Relaxed structures: Pm-3n Nb3Ge(111) on R-3m NiBr2(0001)

1 cell of Nb3Ge(111) on 4 of NiBr2(0001), with [01-1] along [11-20]; the film is strained by +0.4% and +0.4% in the plane and −0.2% along its normal. The learned potential PET-MAD placed the film on the substrate, for up to three pairs of terminations. DFT then relaxed up to 6 Å on each side of the interface, with the rest of the substrate held and the rest of the film rigid, and the same atoms of each slab alone.

The interface (24 Br, 8 Ge, 24 Nb and 12 Ni atoms), relaxed in r2SCAN+rVV10:
68
Lattice="7.2858 0 0 -3.6429 6.3097 0 0 0 43.2" pbc="T T F"
Br 0 0 7.36
Br 3.643 0 7.36
Br -1.821 3.155 7.36
Br 1.821 3.155 7.36
Ni 1.821 1.052 8.779
Ni 5.464 1.052 8.779
Ni 0 4.206 8.779
Ni 3.643 4.206 8.779
Br 0 2.103 10.198
Br 3.643 2.103 10.198
Br -1.821 5.258 10.198
Br 1.821 5.258 10.198
Br 1.821 1.052 13.431
Br 5.464 1.052 13.431
Br 0 4.206 13.431
Br 3.643 4.206 13.431
Ni 0 2.103 14.85
Ni 3.643 2.103 14.85
Ni -1.821 5.258 14.85
Ni 1.821 5.258 14.85
Br 0 0 16.269
Br 3.643 0 16.269
Br -1.821 3.155 16.269
Br 1.821 3.155 16.269
Br 0.033 2.086 19.533
Br -1.849 5.238 19.533
Br 1.825 5.293 19.534
Br 3.644 2.102 19.634
Ni 0.002 0.001 20.905
Ni -1.762 3.156 20.921
Ni 1.791 3.202 20.921
Ni -0.025 6.257 20.92
Br 1.833 0.985 22.448
Br 5.516 1.093 22.449
Br 0.001 4.206 22.407
Br 3.584 4.228 22.448
Nb 1.651 0.306 25.072
Nb 6.193 1.265 25.07
Nb 3.088 4.715 25.07
Ge 3.644 2.093 25.881
Nb 0.817 2.55 26.431
Nb -1.837 4.31 26.427
Nb 1.017 5.732 26.426
Ge 3.642 6.298 27.292
Nb 2.728 0.463 27.899
Nb 5.51 2.116 27.9
Nb 2.693 3.699 27.896
Ge 0 4.197 28.688
Nb 0.936 1.601 29.375
Nb 4.566 4.683 29.377
Nb 1.783 6.302 29.379
Ge 3.647 2.088 30.142
Nb -0.9 2.593 30.869
Nb 1.839 4.209 30.869
Nb -0.931 5.774 30.867
Ge 3.646 6.295 31.613
Nb 4.584 0.482 32.358
Nb 1.783 2.081 32.356
Nb 4.567 3.707 32.358
Ge 0.003 4.192 33.021
Nb -0.869 1.629 33.854
Nb 2.659 4.723 33.854
Nb -1.789 6.232 33.854
Ge 3.643 2.092 34.37
Nb 1.035 2.709 35.206
Nb -1.802 4.041 35.201
Nb 0.766 5.838 35.203
Ge 3.641 6.303 35.809

The strained slab of Pm-3n Nb3Ge(111) alone (8 Ge and 24 Nb atoms), relaxed in r2SCAN+rVV10:
32
Lattice="7.2858 0 0 -3.6429 6.3097 0 0 0 24" pbc="T T F"
Nb 1.641 0.252 6.66
Nb 6.253 1.281 6.656
Nb 3.052 4.755 6.657
Ge 3.648 2.094 7.345
Nb 0.79 2.548 7.975
Nb -1.827 4.335 7.971
Nb 1.035 5.713 7.971
Ge 3.643 6.3 8.861
Nb 2.72 0.472 9.407
Nb 5.512 2.104 9.412
Nb 2.705 3.705 9.406
Ge 0.002 4.199 10.226
Nb 0.941 1.604 10.921
Nb 4.567 4.681 10.92
Nb 1.778 6.305 10.923
Ge 3.646 2.089 11.673
Nb -0.901 2.593 12.4
Nb 1.838 4.21 12.4
Nb -0.932 5.774 12.398
Ge 3.645 6.295 13.144
Nb 4.583 0.482 13.889
Nb 1.782 2.081 13.887
Nb 4.566 3.708 13.888
Ge 0.002 4.193 14.552
Nb -0.87 1.629 15.385
Nb 2.659 4.724 15.385
Nb -1.79 6.232 15.385
Ge 3.642 2.093 15.901
Nb 1.034 2.71 16.737
Nb -1.803 4.042 16.732
Nb 0.765 5.838 16.734
Ge 3.64 6.304 17.34

The interface (24 Br, 8 Ge, 24 Nb and 12 Ni atoms), relaxed in r2SCAN+rVV10:
68
Lattice="7.2858 0 0 -3.6429 6.3097 0 0 0 43.2" pbc="T T F"
Br 0 0 7.474
Br 3.643 0 7.474
Br -1.821 3.155 7.474
Br 1.821 3.155 7.474
Ni 1.821 1.052 8.893
Ni 5.464 1.052 8.893
Ni 0 4.206 8.893
Ni 3.643 4.206 8.893
Br 0 2.103 10.311
Br 3.643 2.103 10.311
Br -1.821 5.258 10.311
Br 1.821 5.258 10.311
Br 1.821 1.052 13.545
Br 5.464 1.052 13.545
Br 0 4.206 13.545
Br 3.643 4.206 13.545
Ni 0 2.103 14.964
Ni 3.643 2.103 14.964
Ni -1.821 5.258 14.964
Ni 1.821 5.258 14.964
Br 0 0 16.383
Br 3.643 0 16.383
Br -1.821 3.155 16.383
Br 1.821 3.155 16.383
Br -0.047 2.072 19.748
Br 1.866 5.212 19.745
Br -1.813 5.297 19.754
Br 3.643 2.093 19.888
Ni 1.76 3.132 21.141
Ni -1.801 3.199 21.141
Ni 0.047 6.252 21.136
Ni 3.641 6.298 21.142
Br 0.001 4.201 22.599
Br 5.495 0.88 22.706
Br 1.669 1.096 22.712
Br 3.764 4.288 22.724
Ge 3.651 2.007 25.097
Nb 0.799 1.534 25.411
Nb -2.618 4.713 25.408
Nb 1.825 6.077 25.415
Ge 0.004 4.101 26.305
Nb 2.639 0.39 26.87
Nb 5.551 1.932 26.871
Nb 2.762 3.682 26.874
Ge 3.65 6.208 27.66
Nb 0.954 2.491 28.369
Nb -1.864 4.087 28.375
Nb 0.93 5.732 28.363
Ge 3.65 1.996 29.117
Nb 6.373 1.504 29.83
Nb 2.717 4.599 29.827
Nb -1.778 6.196 29.828
Ge 0.007 4.101 30.586
Nb 4.58 0.402 31.312
Nb 1.802 1.992 31.312
Nb 4.568 3.605 31.309
Ge 3.65 6.205 32.023
Nb -0.886 2.488 32.818
Nb 1.855 4.133 32.818
Nb -0.943 5.687 32.816
Ge 3.653 1.999 33.375
Nb 1.014 1.44 34.323
Nb 4.482 4.575 34.319
Nb 1.815 6.302 34.316
Ge 0.01 4.105 34.876
Nb 3 0.444 35.594
Nb 5.33 2.218 35.592
Nb 2.629 3.347 35.59

The strained slab of Pm-3n Nb3Ge(111) alone (8 Ge and 24 Nb atoms), relaxed in r2SCAN+rVV10:
32
Lattice="7.2858 0 0 -3.6429 6.3097 0 0 0 24" pbc="T T F"
Ge 3.652 1.988 6.691
Nb 0.732 1.504 7.281
Nb -2.603 4.751 7.278
Nb 1.871 6.018 7.285
Ge 0.006 4.091 8.048
Nb 2.635 0.415 8.613
Nb 5.521 1.899 8.613
Nb 2.801 3.648 8.618
Ge 3.651 6.193 9.463
Nb 0.963 2.479 10.097
Nb -1.866 4.069 10.104
Nb 0.928 5.727 10.094
Ge 3.651 1.985 10.884
Nb 6.371 1.494 11.581
Nb 2.717 4.584 11.578
Nb -1.776 6.186 11.578
Ge 0.009 4.09 12.332
Nb 4.582 0.391 13.058
Nb 1.804 1.98 13.058
Nb 4.569 3.593 13.056
Ge 3.651 6.193 13.769
Nb -0.884 2.477 14.564
Nb 1.856 4.122 14.564
Nb -0.942 5.676 14.562
Ge 3.655 1.988 15.121
Nb 1.015 1.429 16.069
Nb 4.483 4.564 16.066
Nb 1.817 6.291 16.062
Ge 0.012 4.094 16.622
Nb 3.001 0.433 17.34
Nb 5.331 2.207 17.338
Nb 2.631 3.336 17.336
